Relaxed structures from a DFT study of these cases:
- MoCl5 adsorbed on a full inhibitor layer of ethanol (bound by EtOH → C2H5O* + ½ H2; 6.7 per nm²) on bare TiN(100)
- the reaction MoCl5 → MoCl4* + Cl* at a full inhibitor layer of ethanol (bound by EtOH → C2H5O* + ½ H2; 6.7 per nm²) on bare TiN(100)
- the reaction [C2H5O]* + MoCl5 → Cl* + [C2H5O]MoCl4 at a full inhibitor layer of ethanol (bound by EtOH → C2H5O* + ½ H2; 6.7 per nm²) on bare TiN(100)
- MoCl5 adsorbed on a full inhibitor layer of ethanol (bound by EtOH → C2H5O* + ½ H2; 6.7 per nm²), less one molecule per cell, on bare TiN(100)
- the reaction MoCl5 → MoCl4* + Cl* at a full inhibitor layer of ethanol (bound by EtOH → C2H5O* + ½ H2; 6.7 per nm²), less one molecule per cell, on bare TiN(100)
- the reaction [C2H5O]* + MoCl5 → Cl* + [C2H5O]MoCl4 at a full inhibitor layer of ethanol (bound by EtOH → C2H5O* + ½ H2; 6.7 per nm²), less one molecule per cell, on bare TiN(100)

They can include metastable forms and reference structures, such as a clean host or a free molecule. Learned potentials proposed many of the starting structures, and made any amorphous part.

A slab (C24Cl5H60MoN80O12Ti80, net moment 2.4 μB), relaxed in r2SCAN+rVV10 with the first 80 atoms held:
262
Lattice="13.3585 0 0 0 13.3585 0 0 0 30" pbc="T T F"
N 0 0 6
N 6.679 0 6
Ti 4.676 0.668 6
Ti 11.355 0.668 6
N 2.672 1.336 6
N 9.351 1.336 6
Ti 0.668 2.004 6
Ti 7.347 2.004 6
N 5.343 2.672 6
N 12.023 2.672 6
Ti 3.34 3.34 6
Ti 10.019 3.34 6
N 1.336 4.008 6
N 8.015 4.008 6
Ti 6.011 4.676 6
Ti 12.691 4.676 6
N 4.008 5.343 6
N 10.687 5.343 6
Ti 2.004 6.011 6
Ti 8.683 6.011 6
N 0 6.679 6
N 6.679 6.679 6
Ti 4.676 7.347 6
Ti 11.355 7.347 6
N 2.672 8.015 6
N 9.351 8.015 6
Ti 0.668 8.683 6
Ti 7.347 8.683 6
N 5.343 9.351 6
N 12.023 9.351 6
Ti 3.34 10.019 6
Ti 10.019 10.019 6
N 1.336 10.687 6
N 8.015 10.687 6
Ti 6.011 11.355 6
Ti 12.691 11.355 6
N 4.008 12.023 6
N 10.687 12.023 6
Ti 2.004 12.691 6
Ti 8.683 12.691 6
Ti 0 0 8.112
Ti 6.679 0 8.112
N 4.676 0.668 8.112
N 11.355 0.668 8.112
Ti 2.672 1.336 8.112
Ti 9.351 1.336 8.112
N 0.668 2.004 8.112
N 7.347 2.004 8.112
Ti 5.343 2.672 8.112
Ti 12.023 2.672 8.112
N 3.34 3.34 8.112
N 10.019 3.34 8.112
Ti 1.336 4.008 8.112
Ti 8.015 4.008 8.112
N 6.011 4.676 8.112
N 12.691 4.676 8.112
Ti 4.008 5.343 8.112
Ti 10.687 5.343 8.112
N 2.004 6.011 8.112
N 8.683 6.011 8.112
Ti 0 6.679 8.112
Ti 6.679 6.679 8.112
N 4.676 7.347 8.112
N 11.355 7.347 8.112
Ti 2.672 8.015 8.112
Ti 9.351 8.015 8.112
N 0.668 8.683 8.112
N 7.347 8.683 8.112
Ti 5.343 9.351 8.112
Ti 12.023 9.351 8.112
N 3.34 10.019 8.112
N 10.019 10.019 8.112
Ti 1.336 10.687 8.112
Ti 8.015 10.687 8.112
N 6.011 11.355 8.112
N 12.691 11.355 8.112
Ti 4.008 12.023 8.112
Ti 10.687 12.023 8.112
N 2.004 12.691 8.112
N 8.683 12.691 8.112
Ti 4.672 0.628 10.213
Ti 11.378 0.674 10.238
Ti 0.659 1.98 10.228
Ti 7.35 2.006 10.225
N 5.346 2.67 10.24
Ti 3.343 3.333 10.219
Ti 10.033 3.366 10.226
N 1.331 4.012 10.243
Ti 12.651 4.646 10.215
Ti 6.017 4.713 10.216
Ti 2.042 6.043 10.213
Ti 8.677 5.971 10.22
N 0.003 6.668 10.238
Ti 4.663 7.318 10.218
Ti 11.351 7.356 10.222
N 9.349 8.014 10.243
Ti 0.658 8.687 10.219
Ti 7.348 8.686 10.219
N 5.344 9.35 10.24
N 12.02 9.349 10.248
Ti 3.342 10.013 10.218
Ti 10.033 10.044 10.218
N 1.331 10.696 10.242
Ti 12.658 11.349 10.231
Ti 6.022 11.386 10.214
Ti 2.023 12.716 10.225
Ti 8.677 12.651 10.223
N 6.686 0.005 10.253
N 2.675 1.339 10.253
N 9.357 1.334 10.25
N 12.024 2.666 10.263
N 8.014 4.001 10.261
N 4.01 5.337 10.26
N 10.683 5.35 10.267
N 6.681 6.686 10.259
N 2.67 8.023 10.254
N 8.015 10.68 10.26
N 4.009 12.013 10.255
N 10.684 12.03 10.268
N 0.005 13.348 10.271
Ti 9.356 1.346 12.216
Ti 5.347 2.674 12.205
Ti 1.344 3.995 12.207
Ti 13.354 6.694 12.208
Ti 9.353 8.025 12.212
Ti 5.337 9.348 12.208
Ti 1.333 10.676 12.213
N 4.688 0.672 12.287
N 11.36 0.682 12.299
N 0.68 2.014 12.311
N 7.349 2 12.299
N 3.343 3.344 12.287
N 10.02 3.329 12.315
N 6.012 4.666 12.3
N 12.704 4.689 12.317
N 1.99 6.006 12.319
N 8.672 6.023 12.299
N 4.665 7.364 12.294
N 11.358 7.358 12.3
N 0.66 8.683 12.302
N 7.345 8.685 12.283
N 3.334 10.006 12.312
N 10.02 10.002 12.313
N 6.006 11.34 12.282
N 12.689 11.331 12.294
N 2.019 12.676 12.275
N 8.673 12.7 12.281
Ti 0.005 0.016 12.433
Ti 2.709 1.321 12.545
Ti 6.69 6.686 12.546
Ti 7.995 4.003 12.574
Ti 3.994 5.346 12.554
Ti 10.689 5.348 12.558
Ti 2.667 8.03 12.575
Ti 12.023 9.34 12.632
Ti 7.993 10.666 12.601
Ti 4.012 12.002 12.596
Ti 10.68 12.006 12.554
Ti 6.693 13.354 12.558
Ti 12.033 2.691 12.653
O 2.773 1.468 14.341
O 6.616 6.88 14.348
O 10.54 12.239 14.344
O 6.642 0.108 14.36
O 12.059 2.789 14.421
O 7.976 3.907 14.368
O 4.044 5.229 14.359
O 10.595 5.555 14.36
O 2.525 7.978 14.379
O 12.103 9.35 14.414
O 7.926 10.638 14.359
O 3.938 11.958 14.361
H 10.546 0.901 14.657
Cl 0.11 13.201 14.742
H 6.019 8.784 14.828
H 8.986 0.062 14.928
H 10.163 7.488 14.876
H 1.039 2.301 14.959
H 2.463 3.361 15.032
H 8.819 6.321 15.024
H 4.886 0.868 15.08
H 6.276 1.971 15.104
H 4.619 3.412 15.103
H 1.998 6.162 15.138
H 0.69 7.368 15.056
H 4.835 7.493 15.131
C 10.075 13.352 15.07
C 2.098 2.337 15.214
H 5.807 4.722 15.247
C 9.895 6.46 15.184
C 5.9 7.744 15.192
C 5.962 0.93 15.279
H 8.536 2.187 15.32
C 4.741 4.485 15.328
C 1.76 7.221 15.287
H 0.438 9.942 15.4
C 8.588 3.277 15.46
H 9.643 3.563 15.455
H 2.272 11.689 15.507
H 12.461 5.127 15.609
C 12.711 9.888 15.573
C 3.356 11.796 15.628
H 0.643 4.266 15.716
H 12.354 10.914 15.699
C 12.239 3.002 15.798
H 3.776 9.693 15.757
C 7.947 10.751 15.751
H 10.058 10.463 15.896
H 9.119 8.977 16.041
H 7.958 11.813 16.009
C 12.977 4.296 16.085
H 7.017 10.328 16.148
H 12.767 2.135 16.209
H 3.518 12.718 16.199
H 11.255 3.024 16.279
C 9.15 10.033 16.313
C 3.957 10.601 16.334
H 5.032 10.737 16.457
C 10.413 13.276 16.546
C 6.401 7.652 16.62
C 6.263 0.531 16.709
C 2.297 1.936 16.659
C 4.219 4.774 16.721
C 10.238 6.276 16.651
C 2.048 7.628 16.717
H 7.437 7.979 16.698
H 12.769 8.027 16.661
H 11.493 13.176 16.67
H 1.892 0.938 16.824
H 6.909 3.272 16.825
C 7.926 3.659 16.769
H 3.152 4.559 16.797
C 12.41 9.047 16.793
H 7.33 0.614 16.93
H 3.358 1.937 16.922
H 7.886 4.744 16.874
H 11.27 6.544 16.861
H 3.114 7.534 16.925
H 1.754 8.66 16.905
H 5.95 12.86 16.89
H 10.098 0.838 17.046
H 10.086 5.241 16.955
H 4.373 5.819 16.981
H 6.343 6.623 16.975
H 11.341 9.013 16.99
H 9.924 12.437 17.037
H 13.009 4.465 17.165
H 1.779 2.628 17.327
H 9.594 6.908 17.267
H 5.791 8.278 17.277
H 3.508 10.483 17.323
H 5.721 1.177 17.404
H 1.505 6.981 17.41
H 9.177 10.113 17.403
H 4.742 4.16 17.459
H 8.492 3.25 17.61
H 12.902 9.477 17.666
Cl 0.945 11.932 18.173
Cl 12.448 1.76 19.139
Cl 11.134 11.411 19.62
Mo 12.843 12.916 19.606
Cl 0.416 13.067 21.65

A slab (C24H60N80O12Ti80), relaxed in r2SCAN+rVV10 with the first 80 atoms held:
256
Lattice="13.3585 0 0 0 13.3585 0 0 0 25" pbc="T T F"
N 0 0 6
N 6.679 0 6
Ti 4.676 0.668 6
Ti 11.355 0.668 6
N 2.672 1.336 6
N 9.351 1.336 6
Ti 0.668 2.004 6
Ti 7.347 2.004 6
N 5.343 2.672 6
N 12.023 2.672 6
Ti 3.34 3.34 6
Ti 10.019 3.34 6
N 1.336 4.008 6
N 8.015 4.008 6
Ti 6.011 4.676 6
Ti 12.691 4.676 6
N 4.008 5.343 6
N 10.687 5.343 6
Ti 2.004 6.011 6
Ti 8.683 6.011 6
N 0 6.679 6
N 6.679 6.679 6
Ti 4.676 7.347 6
Ti 11.355 7.347 6
N 2.672 8.015 6
N 9.351 8.015 6
Ti 0.668 8.683 6
Ti 7.347 8.683 6
N 5.343 9.351 6
N 12.023 9.351 6
Ti 3.34 10.019 6
Ti 10.019 10.019 6
N 1.336 10.687 6
N 8.015 10.687 6
Ti 6.011 11.355 6
Ti 12.691 11.355 6
N 4.008 12.023 6
N 10.687 12.023 6
Ti 2.004 12.691 6
Ti 8.683 12.691 6
Ti 0 0 8.112
Ti 6.679 0 8.112
N 4.676 0.668 8.112
N 11.355 0.668 8.112
Ti 2.672 1.336 8.112
Ti 9.351 1.336 8.112
N 0.668 2.004 8.112
N 7.347 2.004 8.112
Ti 5.343 2.672 8.112
Ti 12.023 2.672 8.112
N 3.34 3.34 8.112
N 10.019 3.34 8.112
Ti 1.336 4.008 8.112
Ti 8.015 4.008 8.112
N 6.011 4.676 8.112
N 12.691 4.676 8.112
Ti 4.008 5.343 8.112
Ti 10.687 5.343 8.112
N 2.004 6.011 8.112
N 8.683 6.011 8.112
Ti 0 6.679 8.112
Ti 6.679 6.679 8.112
N 4.676 7.347 8.112
N 11.355 7.347 8.112
Ti 2.672 8.015 8.112
Ti 9.351 8.015 8.112
N 0.668 8.683 8.112
N 7.347 8.683 8.112
Ti 5.343 9.351 8.112
Ti 12.023 9.351 8.112
N 3.34 10.019 8.112
N 10.019 10.019 8.112
Ti 1.336 10.687 8.112
Ti 8.015 10.687 8.112
N 6.011 11.355 8.112
N 12.691 11.355 8.112
Ti 4.008 12.023 8.112
Ti 10.687 12.023 8.112
N 2.004 12.691 8.112
N 8.683 12.691 8.112
Ti 4.67 0.641 10.218
Ti 11.348 0.682 10.216
N 9.347 1.335 10.243
Ti 0.667 2.01 10.218
Ti 7.347 2.004 10.225
N 5.344 2.672 10.243
Ti 3.339 3.33 10.223
Ti 10.023 3.372 10.226
N 1.331 4.02 10.237
Ti 6.02 4.708 10.227
Ti 12.65 4.651 10.222
Ti 2.042 6.035 10.218
Ti 8.674 5.97 10.229
N 0.003 6.67 10.234
Ti 4.671 7.316 10.222
Ti 11.348 7.356 10.229
N 9.348 8.013 10.248
Ti 0.672 8.682 10.213
Ti 7.35 8.679 10.232
N 5.348 9.349 10.242
Ti 3.346 10.007 10.215
Ti 10.023 10.046 10.221
N 1.334 10.698 10.23
Ti 12.65 11.33 10.207
Ti 6.021 11.388 10.22
Ti 2.042 12.718 10.207
Ti 8.673 12.654 10.221
N 0.002 13.35 10.23
N 6.681 0.005 10.26
N 2.674 1.341 10.255
N 12.017 2.669 10.259
N 8.011 3.999 10.264
N 4.011 5.334 10.269
N 10.683 5.352 10.274
N 6.684 6.682 10.265
N 2.677 8.018 10.253
N 12.02 9.346 10.259
N 8.012 10.679 10.266
N 4.012 12.015 10.261
N 10.681 12.031 10.264
Ti 13.354 0.014 12.196
Ti 9.352 1.337 12.215
Ti 5.335 2.67 12.213
Ti 1.333 3.984 12.219
Ti 0.005 6.702 12.201
Ti 9.354 8.027 12.222
Ti 5.345 9.345 12.211
Ti 1.343 10.675 12.197
N 4.669 0.679 12.309
N 11.359 0.677 12.284
N 0.666 2 12.296
N 7.343 1.999 12.298
N 3.329 3.323 12.309
N 10.023 3.332 12.319
N 6.013 4.658 12.304
N 12.702 4.682 12.308
N 1.989 6.015 12.329
N 8.682 6.011 12.318
N 4.676 7.356 12.317
N 11.364 7.368 12.322
N 0.676 8.686 12.293
N 7.346 8.679 12.307
N 3.337 10.009 12.296
N 10.025 10.01 12.316
N 6.012 11.341 12.292
N 12.704 11.37 12.302
N 1.987 12.686 12.306
N 8.676 12.701 12.297
Ti 3.985 5.35 12.539
Ti 12.038 9.366 12.541
Ti 3.992 12.026 12.522
Ti 10.695 12.023 12.532
Ti 6.686 -0.001 12.575
Ti 2.668 1.331 12.556
Ti 12.02 2.661 12.581
Ti 8.01 3.975 12.614
Ti 10.695 5.357 12.577
Ti 6.698 6.664 12.574
Ti 2.675 8.032 12.565
Ti 8.002 10.683 12.595
O 3.991 11.835 14.339
O 6.634 0.083 14.371
O 2.53 1.239 14.383
O 12.094 2.595 14.383
O 8.026 3.87 14.401
O 4.002 5.14 14.362
O 10.825 5.555 14.383
O 6.676 6.758 14.388
O 2.582 8.032 14.391
O 12.244 9.502 14.359
O 7.985 10.638 14.378
O 10.647 12.259 14.353
H 10.208 0.902 14.588
H 0.451 4.591 14.622
H 4.465 3.161 14.651
H 4.329 9.846 14.701
H 12.96 11.325 14.941
H 0.645 0.704 14.994
H 1.367 3.101 14.999
H 1.863 6.24 15.044
H 11.477 7.399 14.986
H 0.789 9.988 14.95
H 1.871 12.768 15.008
C 4.646 4.15 15.118
H 5.727 4.339 15.102
H 0.725 7.612 15.136
H 10.163 9.287 15.13
C 10.05 13.286 15.097
C 1.704 0.473 15.221
H 4.905 7.375 15.196
H 8.732 8.206 15.191
H 6.204 8.585 15.17
C 13.096 10.259 15.173
C 4.514 10.832 15.163
H 5.6 10.975 15.244
H 8.968 13.112 15.153
H 4.899 0.655 15.279
H 12.563 6.057 15.331
C 11.505 6.355 15.314
C 1.774 7.306 15.282
C 5.982 7.52 15.342
C 5.983 0.746 15.423
H 6.248 1.811 15.376
C 0.595 3.789 15.352
C 12.633 3.078 15.576
H 9.656 4.046 15.591
C 8.575 4.186 15.652
C 9.24 9.057 15.663
C 8.34 10.274 15.674
H 8.388 5.249 15.836
H 11.908 3.761 16.031
H 8.854 11.117 16.151
H 12.77 2.239 16.272
H 0.946 4.258 16.274
H 7.425 10.082 16.254
H 11.756 0.156 16.387
H 2.773 10.693 16.414
C 10.675 0.029 16.476
H 3.054 3.867 16.539
C 4.119 4.093 16.538
C 3.848 10.846 16.524
H 8.204 2.281 16.583
C 12.803 10.017 16.64
C 1.991 0.753 16.683
C 10.947 6.25 16.723
H 9.897 6.535 16.749
C 2.182 7.534 16.724
H 9.501 8.768 16.684
C 6.398 0.168 16.763
C 8.01 3.337 16.77
C 6.387 7.136 16.753
H 6.144 12.469 16.823
H 7.475 0.263 16.917
H 3.043 0.559 16.897
H 1.778 1.791 16.941
H 6.934 3.477 16.888
H 6.225 6.069 16.919
H 3.224 7.246 16.869
H 7.44 7.353 16.936
H 12.919 8.961 16.892
H 11.779 10.318 16.867
H 10.27 0.885 17.021
H 4.272 5.045 17.049
H 2.066 8.58 17.007
H 4.01 11.8 17.028
H 4.631 3.309 17.102
H 11.037 5.242 17.13
H 10.484 12.482 17.058
H 4.246 10.046 17.153
H 1.387 0.103 17.32
H 0.125 10.6 17.267
H 1.562 6.926 17.388
H 11.501 6.93 17.376
H 5.79 7.692 17.481
H 5.891 0.694 17.577
H 8.494 3.613 17.71

A slab (C22ClH55N80O11Ti80), relaxed in r2SCAN+rVV10 with the first 80 atoms held:
249
Lattice="13.3585 0 0 0 13.3585 0 0 0 30" pbc="T T F"
N 0 0 6
N 6.679 0 6
Ti 4.676 0.668 6
Ti 11.355 0.668 6
N 2.672 1.336 6
N 9.351 1.336 6
Ti 0.668 2.004 6
Ti 7.347 2.004 6
N 5.343 2.672 6
N 12.023 2.672 6
Ti 3.34 3.34 6
Ti 10.019 3.34 6
N 1.336 4.008 6
N 8.015 4.008 6
Ti 6.011 4.676 6
Ti 12.691 4.676 6
N 4.008 5.343 6
N 10.687 5.343 6
Ti 2.004 6.011 6
Ti 8.683 6.011 6
N 0 6.679 6
N 6.679 6.679 6
Ti 4.676 7.347 6
Ti 11.355 7.347 6
N 2.672 8.015 6
N 9.351 8.015 6
Ti 0.668 8.683 6
Ti 7.347 8.683 6
N 5.343 9.351 6
N 12.023 9.351 6
Ti 3.34 10.019 6
Ti 10.019 10.019 6
N 1.336 10.687 6
N 8.015 10.687 6
Ti 6.011 11.355 6
Ti 12.691 11.355 6
N 4.008 12.023 6
N 10.687 12.023 6
Ti 2.004 12.691 6
Ti 8.683 12.691 6
Ti 0 0 8.112
Ti 6.679 0 8.112
N 4.676 0.668 8.112
N 11.355 0.668 8.112
Ti 2.672 1.336 8.112
Ti 9.351 1.336 8.112
N 0.668 2.004 8.112
N 7.347 2.004 8.112
Ti 5.343 2.672 8.112
Ti 12.023 2.672 8.112
N 3.34 3.34 8.112
N 10.019 3.34 8.112
Ti 1.336 4.008 8.112
Ti 8.015 4.008 8.112
N 6.011 4.676 8.112
N 12.691 4.676 8.112
Ti 4.008 5.343 8.112
Ti 10.687 5.343 8.112
N 2.004 6.011 8.112
N 8.683 6.011 8.112
Ti 0 6.679 8.112
Ti 6.679 6.679 8.112
N 4.676 7.347 8.112
N 11.355 7.347 8.112
Ti 2.672 8.015 8.112
Ti 9.351 8.015 8.112
N 0.668 8.683 8.112
N 7.347 8.683 8.112
Ti 5.343 9.351 8.112
Ti 12.023 9.351 8.112
N 3.34 10.019 8.112
N 10.019 10.019 8.112
Ti 1.336 10.687 8.112
Ti 8.015 10.687 8.112
N 6.011 11.355 8.112
N 12.691 11.355 8.112
Ti 4.008 12.023 8.112
Ti 10.687 12.023 8.112
N 2.004 12.691 8.112
N 8.683 12.691 8.112
Ti 4.669 0.64 10.221
Ti 11.347 0.677 10.224
N 9.348 1.335 10.247
Ti 0.673 2.003 10.212
Ti 7.349 2.001 10.23
N 5.345 2.67 10.244
Ti 3.341 3.329 10.219
Ti 10.015 3.371 10.223
N 1.33 4.02 10.237
Ti 6.024 4.705 10.224
Ti 12.65 4.66 10.219
Ti 2.042 6.038 10.211
Ti 8.675 5.973 10.227
N 0.002 6.673 10.232
Ti 4.667 7.317 10.218
Ti 11.342 7.363 10.227
N 9.347 8.014 10.249
Ti 0.673 8.682 10.213
Ti 7.355 8.678 10.235
N 5.349 9.35 10.243
Ti 3.345 10.009 10.218
Ti 10.024 10.046 10.222
N 1.334 10.699 10.233
Ti 12.654 11.334 10.21
Ti 6.022 11.389 10.222
Ti 2.041 12.719 10.211
Ti 8.673 12.655 10.226
N 0.002 13.351 10.234
N 6.682 0.005 10.264
N 2.676 1.341 10.251
N 12.017 2.669 10.266
N 8.009 3.999 10.26
N 4.011 5.334 10.264
N 10.681 5.353 10.267
N 6.682 6.682 10.264
N 2.675 8.02 10.253
N 12.022 9.349 10.255
N 8.012 10.679 10.267
N 4.013 12.015 10.264
N 10.682 12.03 10.261
Ti 13.351 0.022 12.209
Ti 9.358 1.337 12.224
Ti 5.337 2.671 12.214
Ti 1.334 3.986 12.21
Ti 0 6.689 12.202
Ti 9.355 8.029 12.237
Ti 5.344 9.343 12.208
Ti 1.344 10.678 12.2
N 4.667 0.681 12.312
N 11.357 0.675 12.296
N 0.666 2.006 12.283
N 7.343 2.002 12.307
N 3.328 3.324 12.301
N 10.021 3.333 12.314
N 6.013 4.654 12.299
N 12.704 4.688 12.31
N 1.986 6.013 12.319
N 8.68 6.011 12.319
N 4.668 7.356 12.306
N 11.367 7.372 12.304
N 0.676 8.687 12.29
N 7.34 8.674 12.301
N 3.337 10.007 12.303
N 10.031 10.011 12.299
N 6.017 11.337 12.305
N 12.708 11.369 12.309
N 1.99 12.687 12.304
N 8.676 12.697 12.305
Ti 12.03 2.687 12.441
Ti 3.98 5.352 12.526
Ti 12.042 9.36 12.542
Ti 3.993 12.024 12.539
Ti 10.701 12.022 12.544
Ti 2.665 1.341 12.571
Ti 8.009 3.977 12.632
Ti 10.681 5.358 12.553
Ti 6.688 6.656 12.554
Ti 2.668 8.027 12.572
Ti 8.007 10.676 12.593
Ti 6.688 13.356 12.587
O 3.992 5.146 14.342
O 10.855 5.554 14.344
O 3.987 11.849 14.346
O 6.628 0.087 14.377
O 2.475 1.262 14.378
O 8.041 3.923 14.413
O 6.615 6.752 14.366
O 2.568 7.996 14.387
O 12.216 9.458 14.357
O 8.066 10.532 14.38
O 10.652 12.225 14.355
H 4.499 3.173 14.613
H 10.108 8.698 14.625
H 10.016 0.801 14.682
H 0.585 0.549 14.774
Cl 12.155 2.632 14.791
H 8.49 7.893 14.819
H 12.828 5.528 14.863
H 4.2 9.889 14.896
H 11.997 7.107 14.997
H 0.725 9.963 15.035
C 4.581 4.152 15.13
H 4.855 7.484 15.099
H 6.222 8.621 15.097
H 12.862 11.267 15.054
H 1.946 12.8 15.127
C 1.615 0.485 15.177
H 5.648 4.379 15.244
C 11.889 6.024 15.162
H 1.897 6.226 15.155
H 0.755 7.591 15.232
C 13.02 10.195 15.237
H 8.924 12.866 15.23
C 9.978 13.158 15.159
C 1.81 7.304 15.347
C 5.933 7.573 15.281
C 9.221 8.582 15.254
C 4.45 10.897 15.263
H 5.546 10.977 15.328
H 4.918 0.616 15.356
H 6.241 1.804 15.401
C 6.006 0.732 15.457
C 8.608 9.946 15.53
H 9.666 4.078 15.616
C 8.591 4.258 15.666
H 8.436 5.332 15.82
H 9.375 10.618 15.931
H 9.577 8.128 16.183
H 2.826 3.781 16.314
H 7.81 9.86 16.282
H 11.675 0.201 16.416
C 3.879 4.025 16.466
C 10.628 13.271 16.523
C 1.596 0.979 16.607
H 8.165 2.386 16.637
C 11.638 5.745 16.632
H 2.724 10.964 16.551
C 3.805 11.101 16.621
H 1.189 1.989 16.658
C 6.264 7.194 16.712
C 12.683 9.863 16.677
C 6.49 0.167 16.779
C 7.986 3.451 16.793
H 11.596 4.671 16.815
C 2.281 7.621 16.751
H 6.289 12.455 16.838
H 7.564 0.314 16.9
H 6.911 3.613 16.89
H 5.986 6.157 16.906
H 3.33 7.346 16.87
H 7.33 7.305 16.913
H 12.842 8.803 16.883
H 11.636 10.101 16.875
H 2.607 0.979 17.021
H 3.945 4.958 17.029
H 10.701 6.199 16.959
H 2.174 8.685 16.965
H 3.998 12.108 16.994
H 10.129 0.68 17.118
H 4.331 3.225 17.059
H 10.571 12.322 17.06
H 0.971 0.324 17.219
H 12.451 6.166 17.229
H 4.197 10.38 17.343
H 5.715 7.835 17.407
H 13.304 10.448 17.361
H 1.694 7.059 17.481
H 5.982 0.663 17.61
H 8.461 3.74 17.734
